Relaxed point defects in Y4CaAgAlBi (P21/m)

Each is one defect in a periodic cell, named by the atoms that it adds and removes. Nearby atoms may have rearranged, and its site needn't be the most stable one. Unless it was free, the lattice is the bulk crystal's, which may come from another functional.

One Bi vacancy (Ag6Al6Bi5Ca6Y24, net moment 1.3 μB), relaxed in r2SCAN:
47
Lattice="-8.7978 -6.681 0.0675 -4.3394 6.681 -7.8199 4.5775 13.3621 -23.5948" pbc="T T T"
Y -3.919 13.356 -28.572
Al -2.409 15.359 -26.781
Bi -5.904 11.815 -26.568
Y -8.542 10.032 -25.943
Ca -5.256 8.363 -25.39
Y -2.99 11.554 -25.385
Y -1.947 14.927 -23.693
Ag -7.764 8.13 -23.471
Ag -0.631 12.033 -23.549
Y 2.329 11.928 -23.412
Ca -3.18 11.758 -21.661
Y -5.375 8.501 -21.603
Y 0.111 10.026 -21.199
Y -8.398 6.675 -20.637
Al 2.752 11.351 -20.361
Al -6.871 8.659 -18.837
Bi -1.582 11.567 -18.771
Y -4.51 6.677 -18.531
Y -4.276 10.029 -17.995
Ca -0.967 8.339 -17.641
Y -7.459 4.855 -17.499
Y -6.45 8.112 -15.777
Ag -5.085 5.268 -15.658
Ag -3.48 7.989 -15.686
Y -2.125 5.098 -15.54
Y -1.125 8.488 -13.876
Ca -7.625 5.005 -13.749
Y -4.334 3.335 -13.201
Y -4.048 6.683 -12.823
Bi -7.015 1.657 -12.646
Al -1.694 4.676 -12.452
Al -11.312 2.024 -10.999
Bi -6.01 5.031 -10.799
Y -0.161 6.684 -10.709
Y -8.654 3.343 -10.199
Ca -5.407 1.624 -9.707
Y -3.112 4.889 -9.665
Y -10.891 1.509 -7.925
Ag -9.54 -1.308 -7.758
Ag -7.939 1.332 -7.81
Y -6.545 -1.518 -7.678
Y -5.574 1.796 -5.973
Ca -3.294 4.992 -5.94
Y -0.017 3.348 -5.467
Bi -2.669 1.668 -4.809
Al -6.162 -2.009 -4.58
Y -4.628 0.004 -2.803
